Relaxed structures from a DFT study of the reaction Si-O + H2O → Si-OH + H-O of one molecule with one Si-O bond in amorphous MgSiO3

They can include metastable forms, forms that only their symmetry keeps from distorting, and reference structures, such as a clean host or a free molecule. Many lattices were held, and may come from another functional. Learned potentials proposed many of the starting structures, and made any amorphous part.

A cell of the film with the gas or its products, at a minimum along the reaction's path (2 H, 22 Mg, 67 O and 22 Si atoms), relaxed in r2SCAN+rVV10:
113
Lattice="10.9945 -0.0301 -0.0708 -0.03 10.5955 -0.1813 -0.0711 -0.1812 11.2351" pbc="T T T"
O 2.865 8.177 -0.093
Mg 2.512 1.463 0.079
Si 1.148 4.547 0.175
O 4.002 0.003 0.258
O 4.247 3.869 0.392
Mg 6.697 1.34 0.523
Si 9.471 3.418 0.606
O 8.316 4.554 0.864
Si 3.47 9.323 0.916
O 10.903 4.023 1.064
O 10.303 9.514 1.097
O 2.084 5.466 1.217
O 9.046 1.983 1.272
O 8.314 7.187 1.279
O 6.926 10.254 1.343
Mg 4.185 5.784 1.499
O 6.091 5.676 1.564
O 4.745 8.665 1.718
Si 7.686 5.846 1.782
O 3.09 2.065 1.901
Si 4.359 3.071 1.852
O 5.823 2.368 2.041
Mg 8.559 8.978 1.954
O 2.406 9.861 2.024
Si 5.93 9.584 2.403
Mg 0.557 10.215 2.483
O 0.494 7.066 2.719
Si 1.726 5.997 2.768
Si 9.483 1.513 2.865
O 4.154 4.274 2.881
O 0.105 1.529 2.956
Mg 3.43 0.635 3.193
O 3.125 6.768 3.199
O 8.929 0.067 3.316
O 7.838 5.408 3.39
Mg 5.898 4.763 3.48
O 6.822 8.767 3.454
O 5.284 0.154 3.578
O 8.654 2.609 3.686
O 1.401 4.772 3.707
Mg 6.81 1.647 3.757
Mg 1.243 2.86 3.787
O 9.145 7.911 3.887
Si 10.719 7.614 3.969
O 0.363 9.216 4.196
O 5.436 6.353 4.47
Mg 7.271 7.114 4.482
O 2.543 1.612 4.582
Si 3.952 6.939 4.709
O 6.311 3.308 4.827
Mg 8.399 9.64 4.826
Mg 8.415 4.09 4.875
O 4.049 8.469 5.208
Mg 5.508 9.846 5.238
O 0.058 6.714 5.314
O 7.377 0.67 5.601
O 0.447 3.384 5.614
Mg 1.304 5.196 5.687
O 10.891 0.82 5.83
O 3.123 6.058 5.807
Si 0.222 9.833 5.754
Si 3.205 1.646 6.039
O 6.995 8.572 5.984
O 3.988 3.103 6.239
O 8.081 5.919 6.164
O 4.162 0.425 6.312
Si 5.598 3.279 6.275
O 9.849 9.109 6.253
O 1.527 9.488 6.538
O 8.623 2.976 6.572
Mg 9.731 7.135 6.624
Si 0.433 2.187 6.68
Si 7.729 1.647 6.864
O 5.733 4.779 6.89
Mg 3.359 9.298 6.939
O 2.017 1.835 7.166
O 6.248 2.228 7.307
Si 7.039 5.633 7.4
Mg 3.78 5.239 7.462
Si 6.533 8.476 7.535
O 1.842 4.736 7.824
O 5.227 9.345 7.815
H 10.36 10.009 7.805
O 10.5 5.842 7.88
O 6.228 6.926 7.928
H 0.908 10.237 8
O 10.905 2.645 8.067
Mg 9.516 4.029 8.089
O 8.358 0.863 8.166
O 0.071 -0.003 8.506
O 7.822 8.89 8.459
O 7.818 4.912 8.594
Si 0.937 5.781 8.694
Mg 2.361 3.036 8.787
O 1.924 7.08 8.756
O 2.807 9.521 8.941
O 4.165 4.205 9.074
Si 7.909 10.353 9.154
Mg 4.614 -0.124 9.589
Mg 10.444 1.492 9.581
O 3.782 1.773 9.737
Si 1.998 8.391 9.735
O 6.59 0.145 10.07
Si 4.659 3.11 10.14
O 0.438 8.664 10.139
O 9.243 10.368 10.105
O 9.291 3.052 10.223
O 0.598 5.368 10.233
Mg 7.49 4.121 10.264
O 6.205 2.768 10.416
O 1.67 3.086 10.66
Si 10.636 9.817 10.866
O 0.585 0.598 11.103

A cell of the film with the gas or its products, at a minimum along the reaction's path (2 H, 22 Mg, 67 O and 22 Si atoms), relaxed in r2SCAN+rVV10:
113
Lattice="10.9945 -0.0301 -0.0708 -0.03 10.5955 -0.1813 -0.0711 -0.1812 11.2351" pbc="T T T"
O 2.86 8.052 -0.034
O 0.704 0.724 0.129
Mg 2.565 1.413 0.11
O 3.937 10.489 0.053
Si 1.134 4.488 0.202
O 4.257 3.867 0.355
Mg 6.846 1.358 0.526
Si 9.456 3.388 0.62
O 8.302 4.508 0.9
Si 3.454 9.244 0.945
O 10.264 9.405 1.033
O 10.896 3.961 1.11
O 9.008 1.929 1.239
O 2.064 5.42 1.238
O 8.337 7.134 1.238
O 6.917 10.261 1.354
Mg 4.186 5.774 1.487
O 6.095 5.67 1.573
O 4.752 8.626 1.732
O 3.174 2.025 1.849
Si 4.407 3.063 1.818
Si 7.69 5.826 1.795
O 5.875 2.374 2.005
Mg 8.551 8.905 1.962
O 2.39 9.797 2.044
Si 5.933 9.565 2.406
Mg 0.511 10.179 2.46
Si 9.459 1.468 2.845
Si 1.736 6.006 2.786
O 0.54 7.111 2.781
O 0.076 1.512 2.937
O 4.172 4.257 2.852
Mg 3.413 0.609 3.162
O 3.15 6.754 3.198
O 8.979 0.002 3.288
O 7.845 5.409 3.404
O 6.857 8.719 3.402
Mg 5.891 4.787 3.493
O 5.269 0.122 3.583
O 8.624 2.568 3.649
Mg 6.763 1.66 3.731
Mg 1.131 2.9 3.742
O 1.401 4.789 3.731
O 9.18 7.914 3.863
Si 10.752 7.657 4.035
O 0.407 9.256 4.297
O 2.513 1.703 4.445
O 5.43 6.364 4.504
Mg 7.285 7.108 4.501
Si 3.941 6.938 4.732
O 6.322 3.332 4.803
Mg 8.382 9.629 4.801
Mg 8.471 4.066 4.854
O 4.008 8.474 5.238
Mg 5.476 9.903 5.299
O 0.065 6.754 5.383
O 7.325 0.675 5.525
O 0.186 3.467 5.529
Mg 1.248 5.202 5.698
O 3.087 6.054 5.811
O 10.762 0.854 5.886
Si 3.152 1.746 5.905
O 6.999 8.584 5.942
Si 0.135 9.881 5.858
O 3.993 3.159 6.146
O 4.029 0.476 6.243
Si 5.603 3.305 6.245
O 8.072 5.949 6.19
O 9.789 9.089 6.252
Si 0.295 2.284 6.609
O 8.558 2.986 6.552
Mg 9.718 7.15 6.701
O 1.434 9.717 6.737
Si 7.682 1.636 6.804
O 1.927 2.058 6.928
O 5.722 4.789 6.899
Mg 3.326 9.339 6.923
O 6.197 2.204 7.257
Mg 3.718 5.132 7.422
Si 7.011 5.668 7.409
Si 6.573 8.514 7.501
O 5.317 9.484 7.718
O 1.785 4.642 7.812
O 10.468 5.798 7.92
O 6.199 6.978 7.906
H 1.305 0.198 8.007
O 8.332 0.822 8.043
O 10.813 2.611 8.04
Mg 9.433 3.992 8.113
O 7.875 8.858 8.439
O 7.773 4.944 8.618
Si 0.911 5.685 8.707
Mg 2.327 2.84 8.76
O 1.935 6.959 8.781
O 1.359 0.679 8.914
O 4.116 4.097 9.02
O 2.994 9.315 8.962
Si 8.048 10.351 9.072
H 1.962 -0.011 9.297
Mg 4.738 10.418 9.457
Mg 10.769 1.61 9.746
O 3.839 1.691 9.779
Si 2.076 8.255 9.751
O 9.52 -0.176 10.062
O 6.773 0.12 10.097
Si 4.674 3.068 10.116
O 0.549 8.737 10.051
O 9.323 3.059 10.237
Mg 7.482 4.155 10.295
O 0.587 5.305 10.261
O 6.231 2.764 10.386
O 1.584 2.995 10.652
Si 10.695 9.788 10.868

A cell of the film with the gas or its products, at a minimum along the reaction's path (2 H, 22 Mg, 67 O and 22 Si atoms), relaxed in r2SCAN+rVV10:
113
Lattice="10.9945 -0.0301 -0.0708 -0.03 10.5955 -0.1813 -0.0711 -0.1812 11.2351" pbc="T T T"
O 2.768 8.2 -0.079
Mg 2.467 1.503 0.064
O 3.901 -0.005 0.22
Si 1.154 4.583 0.198
O 4.283 3.896 0.38
Mg 6.74 1.346 0.504
Si 9.479 3.4 0.551
O 8.33 4.543 0.841
Si 3.411 9.336 0.927
O 10.9 4.006 1.045
O 9.043 1.976 1.24
O 2.05 5.539 1.241
O 10.37 9.594 1.16
O 8.363 7.179 1.254
O 6.939 10.234 1.296
Mg 4.204 5.776 1.518
O 6.124 5.686 1.556
O 4.723 8.683 1.671
Si 4.394 3.073 1.826
Si 7.725 5.845 1.769
O 3.127 2.069 1.864
O 5.862 2.373 2.013
Mg 8.596 8.957 1.975
O 2.385 9.873 2.069
Si 5.934 9.578 2.351
Mg 0.559 10.184 2.713
Si 9.49 1.527 2.84
Si 1.728 6.088 2.796
O 4.188 4.26 2.875
O 0.59 7.249 2.871
O 0.108 1.537 2.95
Mg 3.44 0.664 3.177
O 3.19 6.763 3.182
O 8.886 0.102 3.299
O 7.874 5.412 3.378
O 6.811 8.75 3.411
O 5.303 0.161 3.528
Mg 5.942 4.747 3.461
Mg 6.856 1.638 3.729
O 8.681 2.636 3.666
O 1.384 4.839 3.703
Mg 1.216 2.915 3.757
O 9.177 7.952 3.862
Si 10.758 7.746 4.138
O 2.516 1.65 4.537
O 5.472 6.323 4.475
Mg 7.299 7.116 4.46
O 0.338 9.319 4.501
Si 3.995 6.921 4.69
O 6.334 3.29 4.809
Mg 8.429 9.636 4.814
Mg 8.448 4.092 4.887
O 4.091 8.463 5.155
Mg 5.549 9.859 5.159
O 0.031 6.724 5.405
O 7.39 0.658 5.603
O 0.424 3.435 5.593
Mg 1.295 5.236 5.686
O 3.135 6.081 5.799
O 10.809 0.888 5.885
Si 3.186 1.663 5.989
O 6.96 8.571 5.95
O 4.123 0.412 6.23
O 3.986 3.104 6.19
Si 5.597 3.263 6.242
O 8.052 5.898 6.16
O 9.687 8.987 6.298
Si 0.01 9.949 6.254
O 8.613 2.971 6.606
O 1.54 9.412 6.647
Si 0.418 2.254 6.668
Mg 9.662 7.065 6.68
Si 7.714 1.639 6.872
O 5.717 4.754 6.871
Mg 3.481 9.252 6.853
O 2.005 1.857 7.121
O 6.217 2.2 7.28
Mg 3.772 5.194 7.428
Si 7.002 5.624 7.39
Si 6.514 8.472 7.502
H 1.629 9.696 7.595
O 1.825 4.761 7.823
O 5.227 9.366 7.802
O 10.441 5.796 7.93
O 6.175 6.924 7.881
O 10.918 -0.124 8.1
O 8.316 0.879 8.206
O -0.057 2.709 8.15
Mg 9.472 4.006 8.174
O 7.784 8.862 8.456
H 10.861 9.674 8.473
O 7.767 4.929 8.607
Si 0.894 5.772 8.706
Mg 2.301 3.033 8.795
O 1.822 7.111 8.753
O 2.784 9.488 8.88
O 4.151 4.196 9.049
Si 7.874 10.317 9.155
Mg 10.295 1.363 9.36
Mg 4.59 -0.117 9.588
O 3.754 1.772 9.723
Si 1.953 8.406 9.736
O 6.558 0.117 10.073
Si 4.64 3.105 10.119
O 0.388 8.779 10.082
O 9.211 10.337 10.11
O 9.261 3.038 10.171
Mg 7.437 4.138 10.28
O 0.58 5.387 10.255
O 6.189 2.745 10.379
O 1.743 3.159 10.696
Si 10.619 9.901 10.92
O 0.527 0.685 10.962

A cell of the film after the reaction (2 H, 22 Mg, 67 O and 22 Si atoms), relaxed in r2SCAN+rVV10:
113
Lattice="10.9945 -0.0301 -0.0708 -0.03 10.5955 -0.1813 -0.0711 -0.1812 11.2351" pbc="T T T"
O 2.823 8.175 -0.126
Mg 2.453 1.505 0.066
O 3.909 -0.007 0.23
Si 1.144 4.603 0.204
O 4.267 3.915 0.387
Mg 6.738 1.357 0.505
Si 9.457 3.42 0.542
O 8.308 4.562 0.846
Si 3.407 9.321 0.911
O 10.875 4.033 1.034
O 9.02 1.992 1.229
O 10.305 9.646 1.168
O 2.035 5.545 1.263
O 8.343 7.196 1.284
O 6.9 10.225 1.283
Mg 4.181 5.798 1.543
O 6.101 5.701 1.571
O 4.698 8.667 1.685
Si 4.385 3.084 1.83
Si 7.701 5.859 1.786
O 3.119 2.077 1.854
O 5.854 2.383 2.015
Mg 8.554 8.986 1.984
O 2.357 9.861 2.033
Si 5.902 9.582 2.353
Mg 0.536 10.18 2.694
Si 9.468 1.544 2.83
Si 1.692 6.088 2.814
O 0.086 1.532 2.942
O 4.171 4.265 2.885
O 0.533 7.229 2.876
Mg 3.409 0.664 3.152
O 3.145 6.776 3.211
O 8.805 0.146 3.301
O 7.845 5.428 3.395
O 6.768 8.764 3.428
O 5.268 0.168 3.523
Mg 5.918 4.762 3.483
Mg 6.868 1.632 3.731
O 8.691 2.673 3.658
O 1.346 4.835 3.716
Mg 1.177 2.912 3.77
O 9.127 7.965 3.914
Si 10.717 7.753 4.142
O 2.509 1.665 4.526
O 5.432 6.339 4.495
Mg 7.262 7.138 4.479
O 0.27 9.334 4.463
Si 3.953 6.936 4.72
O 6.343 3.293 4.817
Mg 8.435 4.11 4.891
Mg 8.446 9.666 4.853
Mg 5.509 9.839 5.144
O 4.049 8.471 5.209
O -0.015 6.738 5.425
O 7.387 0.672 5.605
O 0.404 3.415 5.607
Mg 1.249 5.233 5.691
O 3.091 6.076 5.811
O 10.864 0.84 5.885
Si 3.184 1.69 5.975
O 6.92 8.596 5.977
O 4.089 0.418 6.232
O 3.998 3.114 6.182
O 8.021 5.924 6.172
Si 5.611 3.259 6.251
Si 0.054 9.909 6.328
O 9.677 9.042 6.39
O 1.476 8.998 6.538
O 8.612 2.978 6.613
Si 0.417 2.23 6.682
Mg 9.61 7.096 6.706
Si 7.722 1.64 6.874
O 5.711 4.748 6.882
Mg 3.4 9.332 6.909
O 2.019 1.883 7.122
H 1.348 8.297 7.208
O 6.225 2.195 7.296
Mg 3.763 5.177 7.412
Si 6.978 5.64 7.403
Si 6.452 8.478 7.521
O 1.807 4.785 7.833
O 5.163 9.363 7.846
O 10.41 5.801 7.94
O 6.121 6.924 7.885
O 10.93 2.675 8.087
O 0.218 -0.068 8.172
O 8.37 0.85 8.177
Mg 9.455 4 8.192
H 1.07 10.329 8.366
O 7.729 8.849 8.474
O 7.752 4.951 8.616
Si 0.868 5.795 8.703
O 1.745 7.187 8.675
Mg 2.281 3.055 8.807
O 2.697 9.563 8.901
O 4.121 4.198 9.048
Si 7.875 10.31 9.143
Mg 10.3 1.32 9.338
Mg 4.582 -0.096 9.609
O 3.735 1.782 9.74
Si 1.924 8.429 9.748
O 6.57 0.159 10.053
Si 4.619 3.12 10.129
O 9.22 10.326 10.075
O 9.241 3.055 10.162
O 0.392 8.717 10.202
Mg 7.411 4.164 10.288
O 0.618 5.439 10.264
O 6.169 2.766 10.38
O 1.719 3.171 10.703
O 0.527 0.667 10.94
Si 10.605 9.887 10.913

A cell of the film with the gas or its products, at a minimum along the reaction's path (2 H, 22 Mg, 67 O and 22 Si atoms), relaxed in r2SCAN+rVV10:
113
Lattice="10.9945 -0.0301 -0.0708 -0.03 10.5955 -0.1813 -0.0711 -0.1812 11.2351" pbc="T T T"
O 2.832 8.299 0.012
Mg 2.445 1.582 0.233
O 3.923 0.194 0.286
Si 1.054 4.659 0.311
O 4.152 3.781 0.373
Mg 6.779 1.47 0.543
Si 9.314 3.621 0.533
O 6.011 5.992 0.566
O 8.162 4.751 0.656
O 8.246 7.425 1.018
Si 3.438 9.496 0.97
O 10.724 4.249 1.148
O 10.454 9.521 1.058
Mg 4.196 5.792 1.172
O 8.951 2.174 1.279
O 2.082 5.522 1.326
Si 7.438 6.13 1.358
O 6.977 10.506 1.517
O 4.755 8.874 1.727
Si 4.386 3.159 1.883
Mg 8.638 9.029 1.965
O 3.032 2.255 2.12
O 5.77 2.367 2.081
O 2.373 10.047 2.086
Si 5.971 9.697 2.469
Mg 0.451 10.277 2.646
O 4.347 4.53 2.715
Si 9.489 1.587 2.818
O 0.119 1.716 2.88
Si 1.818 6.073 2.9
O 0.568 7.113 2.851
H 10.285 4.909 2.994
O 7.344 5.734 2.95
O 9.22 0.048 3.265
H 8.771 5.352 3.305
Mg 3.465 0.694 3.355
O 3.147 6.865 3.388
O 6.925 8.791 3.371
Mg 1.537 2.895 3.457
O 5.299 0.162 3.736
O 9.655 5.069 3.715
Mg 6.753 1.658 3.794
O 8.588 2.508 3.779
O 1.488 4.786 3.791
Mg 5.87 4.777 3.809
O 9.21 7.925 3.865
Si 10.779 7.661 4.103
O 0.415 9.267 4.385
Mg 7.272 7.179 4.46
O 2.562 1.789 4.664
O 5.437 6.423 4.671
Mg 8.439 9.646 4.83
O 6.028 3.126 4.85
Si 3.944 6.982 4.894
Mg 9.322 3.712 5.103
O 4.007 8.517 5.374
Mg 5.477 9.934 5.443
O 0.162 6.807 5.465
O 7.436 0.671 5.653
O 0.23 3.46 5.773
Mg 1.304 5.221 5.776
O 6.989 8.612 5.94
O 10.768 0.813 5.985
O 3.134 6.037 5.967
Si 0.149 9.821 5.987
Si 3.161 1.753 6.146
O 8.128 6.031 6.198
O 9.757 9.066 6.311
O 4.068 0.492 6.364
Si 5.586 3.214 6.38
O 3.962 3.151 6.535
Si 0.342 2.185 6.762
O 8.678 2.923 6.767
Mg 9.772 7.125 6.758
O 5.83 4.737 6.851
O 1.404 9.562 6.86
Si 7.752 1.598 6.955
Mg 3.282 9.379 7.02
O 1.917 1.867 7.183
O 6.268 2.165 7.393
Si 7.058 5.684 7.374
Si 6.528 8.482 7.486
Mg 3.866 5.184 7.612
O 5.336 9.518 7.732
O 6.114 6.945 7.828
O 10.613 5.756 7.929
O 1.962 4.629 8.102
O 10.919 2.518 8.225
O 8.384 0.799 8.251
Mg 9.444 4.031 8.405
O 7.803 8.786 8.479
O 7.768 5.046 8.666
Si 1.02 5.761 8.808
O 2.049 7.031 8.845
Mg 1.971 2.836 8.94
O 3.03 9.451 9.001
Si 7.918 10.236 9.183
O 4.699 4.496 9.286
Mg 4.675 -0.055 9.611
O 3.694 1.928 9.6
Mg 10.197 1.457 9.667
Si 2.095 8.402 9.738
O 0.509 8.717 9.976
O 9.32 10.274 10.048
Si 4.679 3.119 10.126
O 6.651 0.075 10.173
O 9.378 3.114 10.211
Mg 6.677 4.708 10.25
O 0.589 5.482 10.355
O 6.207 2.753 10.485
Si 10.735 9.79 10.814
O 0.609 0.619 10.903
O 1.574 3.157 10.871

A cell of the film after the reaction (2 H, 22 Mg, 67 O and 22 Si atoms), relaxed in r2SCAN+rVV10:
113
Lattice="10.9945 -0.0301 -0.0708 -0.03 10.5955 -0.1813 -0.0711 -0.1812 11.2351" pbc="T T T"
O 2.823 8.192 -0.007
Mg 2.6 1.507 0.153
O 3.997 0.027 0.305
Si 1.194 4.549 0.281
O 4.289 3.849 0.364
Mg 6.818 1.448 0.501
Si 9.437 3.557 0.599
O 6.208 6.008 0.635
O 8.339 4.731 0.846
Si 3.437 9.363 0.978
O 10.342 9.578 1.007
O 10.897 4.078 1.152
O 9.008 2.104 1.277
O 2.186 5.403 1.325
Mg 4.341 5.869 1.301
O 6.844 10.329 1.336
O 8.451 7.328 1.498
Si 7.53 6.026 1.604
Mg 8.496 9.275 1.722
O 4.722 8.694 1.768
Si 4.477 3.145 1.856
O 3.169 2.19 2
O 5.898 2.38 2.03
O 2.374 9.94 2.075
Si 5.908 9.626 2.449
Mg 0.484 10.071 2.645
O 4.421 4.493 2.721
O 0.106 1.529 2.946
Si 9.485 1.581 2.857
Si 1.909 5.953 2.892
O 0.657 6.996 2.861
H 8.855 7.47 2.869
H 9.893 5.227 2.974
O 7.289 5.642 3.137
O 8.936 0.111 3.251
Mg 3.417 0.705 3.264
O 3.229 6.819 3.312
O 6.894 8.777 3.386
O 5.269 0.163 3.644
O 8.682 2.661 3.742
Mg 6.787 1.711 3.801
Mg 1.215 2.871 3.797
O 9.144 7.799 3.839
O 1.677 4.724 3.874
Mg 5.802 4.769 3.948
O 9.983 5.452 3.911
Si 10.692 7.198 4.118
O 0.274 9.047 4.332
O 2.52 1.716 4.64
Mg 7.193 7.145 4.564
O 5.394 6.438 4.765
Mg 8.37 9.668 4.809
O 5.953 3.104 4.9
Si 3.911 7.041 4.863
Mg 9.273 3.977 5.054
O 3.97 8.587 5.292
Mg 5.445 9.968 5.4
O 7.352 0.722 5.566
O 0.226 3.343 5.649
O 0.15 6.766 5.67
Mg 1.336 5.173 5.829
O 10.79 0.715 5.896
Si 0.102 9.681 5.884
O 3.082 6.154 5.955
O 6.939 8.636 5.959
Si 3.1 1.705 6.127
O 8.072 6.036 6.266
O 9.663 9.03 6.262
O 4.045 0.484 6.39
Si 5.487 3.217 6.425
O 3.86 3.131 6.52
Si 0.29 2.098 6.717
O 8.545 3.027 6.651
O 1.346 9.454 6.798
Si 7.684 1.661 6.863
O 5.734 4.745 6.918
Mg 9.714 7.163 6.894
Mg 3.228 9.373 7
O 1.874 1.843 7.207
O 6.202 2.163 7.402
Si 6.995 5.67 7.43
Si 6.518 8.502 7.518
Mg 3.779 5.389 7.602
O 5.3 9.494 7.774
O 1.79 4.687 7.895
O 6.091 6.961 7.884
O 8.347 0.798 8.067
O 10.739 2.492 8.1
O 10.438 5.781 8.106
Mg 9.363 3.966 8.36
O 7.82 8.818 8.484
O 7.702 5.015 8.715
Mg 2.432 3.031 8.798
Si 0.927 5.744 8.802
O 2.01 6.987 8.819
O 2.993 9.413 8.998
O 4.209 4.251 9.128
Si 7.997 10.33 9.077
Mg 4.709 -0.137 9.636
O 3.842 1.773 9.73
Si 2.076 8.349 9.734
Mg 10.552 1.63 9.785
O 0.492 8.672 10.004
O 9.464 -0.19 10.092
O 6.744 0.151 10.107
Si 4.724 3.099 10.126
O 9.399 3.14 10.251
O 6.289 2.855 10.406
O 0.69 5.418 10.379
Mg 7.011 4.65 10.462
O 1.65 3.076 10.706
Si 10.749 9.814 10.777
O 0.737 0.561 10.976

A cell of the film after the gas was taken out (22 Mg, 66 O and 22 Si atoms), relaxed in r2SCAN+rVV10:
110
Lattice="10.9945 -0.0301 -0.0708 -0.03 10.5955 -0.1813 -0.0711 -0.1812 11.2351" pbc="T T T"
O 2.813 8.314 -0.005
Mg 2.476 1.588 0.184
O 3.945 0.182 0.269
Si 1.084 4.642 0.297
O 4.196 3.804 0.38
Mg 6.765 1.441 0.523
Si 9.352 3.619 0.563
O 8.224 4.769 0.653
O 6.068 5.971 0.685
Si 3.447 9.489 0.951
O 10.787 4.193 1.146
O 8.291 7.418 1.088
O 10.416 9.607 1.142
O 8.953 2.204 1.341
O 2.098 5.504 1.325
Mg 4.25 5.84 1.317
O 6.93 10.388 1.385
Si 7.527 6.099 1.458
O 4.724 8.823 1.728
Si 4.426 3.149 1.872
Mg 8.581 9.094 1.954
O 3.05 2.257 2.071
O 5.8 2.331 2.08
O 2.413 10.061 2.083
Si 5.956 9.665 2.426
Mg 0.556 10.294 2.643
O 4.382 4.478 2.765
O 0.57 7.132 2.834
O 0.115 1.65 2.945
Si 9.488 1.707 2.896
Si 1.787 6.049 2.884
O 7.454 5.664 3.029
O 8.9 0.254 3.328
Mg 3.522 0.736 3.313
O 3.154 6.814 3.347
Mg 1.534 2.905 3.373
O 6.892 8.778 3.36
O 5.337 0.159 3.7
Mg 6.895 1.617 3.825
O 8.727 2.789 3.825
Mg 5.949 4.719 3.81
O 1.458 4.779 3.797
O 9.188 7.976 3.828
Si 10.746 7.682 4.056
Mg 7.281 7.15 4.382
O 0.379 9.284 4.368
O 2.56 1.806 4.608
O 5.445 6.383 4.645
Mg 8.403 9.653 4.835
O 6.079 3.063 4.866
Si 3.952 6.945 4.859
Mg 9.168 3.983 5.271
O 3.997 8.484 5.335
O 0.023 6.713 5.372
Mg 5.451 9.896 5.4
O 7.45 0.671 5.699
O 0.115 3.546 5.81
Mg 1.295 5.214 5.768
O 3.126 6.025 5.944
O 7.009 8.571 5.914
O 10.735 0.837 5.983
Si 0.124 9.848 5.976
Si 3.135 1.749 6.098
O 8.195 5.849 6.173
O 4.028 0.473 6.323
O 9.751 9.06 6.302
Si 5.593 3.157 6.382
O 3.966 3.128 6.507
Si 0.283 2.235 6.742
O 8.643 2.94 6.84
O 5.847 4.684 6.847
Mg 9.762 7.127 6.762
O 1.391 9.561 6.82
Si 7.751 1.595 7.002
Mg 3.267 9.353 6.994
O 1.88 1.921 7.114
O 6.244 2.116 7.427
Si 7.085 5.608 7.374
Si 6.534 8.457 7.458
Mg 3.878 5.149 7.58
O 5.308 9.456 7.696
O 6.174 6.904 7.77
O 10.602 5.776 7.936
O 1.96 4.657 8.081
O 10.918 2.524 8.232
O 8.422 0.791 8.277
Mg 9.456 4.028 8.472
O 7.796 8.786 8.462
O 7.776 5.038 8.703
Si 1.014 5.776 8.806
O 1.997 7.078 8.827
Mg 1.985 2.849 8.901
O 2.977 9.489 8.984
Si 7.911 10.225 9.19
O 4.698 4.505 9.271
Mg 4.657 -0.049 9.575
O 3.711 1.938 9.594
Mg 10.186 1.438 9.651
Si 2.056 8.434 9.739
O 0.474 8.734 10.045
O 6.619 0.083 10.119
Si 4.697 3.139 10.124
O 9.287 10.264 10.096
O 9.387 3.08 10.242
Mg 6.714 4.727 10.331
O 0.598 5.474 10.35
O 6.226 2.764 10.483
O 1.621 3.163 10.83
O 0.592 0.635 10.932
Si 10.706 9.819 10.875

A cell of the film with the gas or its products, at a minimum along the reaction's path (2 H, 22 Mg, 67 O and 22 Si atoms), relaxed in r2SCAN+rVV10:
113
Lattice="10.9945 -0.0301 -0.0708 -0.03 10.5955 -0.1813 -0.0711 -0.1812 11.2351" pbc="T T T"
Mg 2.776 1.617 0.019
O 2.731 8.268 -0.046
O 4.12 0.085 0.169
O 4.038 3.293 0.228
Si 1.092 4.468 0.2
Mg 6.832 1.466 0.5
Si 9.33 3.517 0.496
O 10.14 9.674 0.604
O 8.309 4.742 0.713
O 6.313 6.178 0.839
Si 3.484 9.436 0.82
O 10.812 3.94 1.036
O 8.809 2.122 1.238
O 6.873 10.3 1.249
O 2.001 5.269 1.306
O 8.736 7.315 1.32
Si 7.787 6.104 1.605
O 4.705 8.664 1.661
Mg 0.642 0.118 1.82
Si 4.396 3.172 1.815
Mg 8.618 9.169 1.817
O 2.482 10.112 1.894
O 5.799 2.362 2.05
Mg 4.785 6.582 2.054
O 3.049 2.294 2.206
H 0.283 8.467 2.341
Si 5.968 9.574 2.34
O 4.523 4.629 2.455
O -0.022 1.685 2.748
Si 9.362 1.665 2.821
Si 1.792 5.81 2.845
O 0.156 9.288 2.855
O 0.415 6.699 3
O 7.611 5.604 3.15
O 6.897 8.588 3.17
O 8.778 0.226 3.267
Mg 3.492 0.68 3.277
O 3.032 6.83 3.264
O 5.312 0.049 3.589
Mg 1.373 2.736 3.555
O 8.639 2.791 3.723
Mg 6.004 4.665 3.693
H 0.68 9.149 3.68
Mg 6.753 1.655 3.755
O 1.7 4.583 3.857
O 9.188 7.845 4.224
O 5.319 6.438 4.274
Si 10.636 7.172 4.301
Mg 7.286 7.147 4.461
O 2.374 1.487 4.619
O 5.818 3.108 4.801
Si 3.854 6.971 4.78
Mg 8.562 9.711 4.964
Mg 9.346 4.02 5.085
O 0.649 8.352 5.07
O 10.561 5.86 5.297
O 4.023 8.479 5.305
Mg 5.506 9.949 5.362
O 7.263 0.733 5.488
O 0.18 3.102 5.536
Mg 1.339 4.876 5.779
O 10.779 0.404 5.925
O 3.055 6.069 5.877
O 7.029 8.618 5.895
Si 3.006 1.586 6.073
O 7.87 5.94 6.196
O 4.04 0.432 6.275
Si 5.31 3.267 6.31
Si 0.207 9.445 6.299
O 3.693 3.067 6.415
Si 0.215 1.899 6.644
O 8.429 3.071 6.578
O 9.779 8.829 6.669
Si 7.541 1.723 6.756
O 5.511 4.801 6.831
Mg 9.508 6.906 6.8
Mg 3.363 9.35 6.991
O 1.801 1.718 7.175
O 1.474 9.55 7.199
O 6.075 2.25 7.3
Si 6.819 5.639 7.389
Si 6.565 8.522 7.454
O 5.408 9.606 7.607
Mg 3.631 5.567 7.706
O 1.709 4.629 7.812
O 6.003 7.011 7.806
O 8.207 0.775 7.859
O 10.611 2.373 7.976
O 10.366 5.716 8.068
Mg 9.199 3.852 8.334
O 7.783 8.832 8.504
Mg 2.486 3.002 8.61
O 7.527 5.003 8.683
Si 0.855 5.677 8.748
O 2.047 6.859 8.764
Si 8.036 10.394 8.949
O 3.291 9.16 8.962
O 4.14 4.271 9.125
O 3.9 1.718 9.401
Mg 4.846 -0.131 9.524
Si 2.145 8.283 9.619
O 9.628 -0.054 9.687
O 0.553 8.665 9.743
Mg 10.803 1.774 9.786
Si 4.711 3.031 9.997
O 6.844 0.257 10.05
O 9.362 3.042 10.165
O 0.638 5.378 10.32
O 6.256 2.971 10.404
Si 10.722 9.788 10.436
O 1.497 2.992 10.527
Mg 6.836 4.841 10.516
O 0.835 0.464 11.003
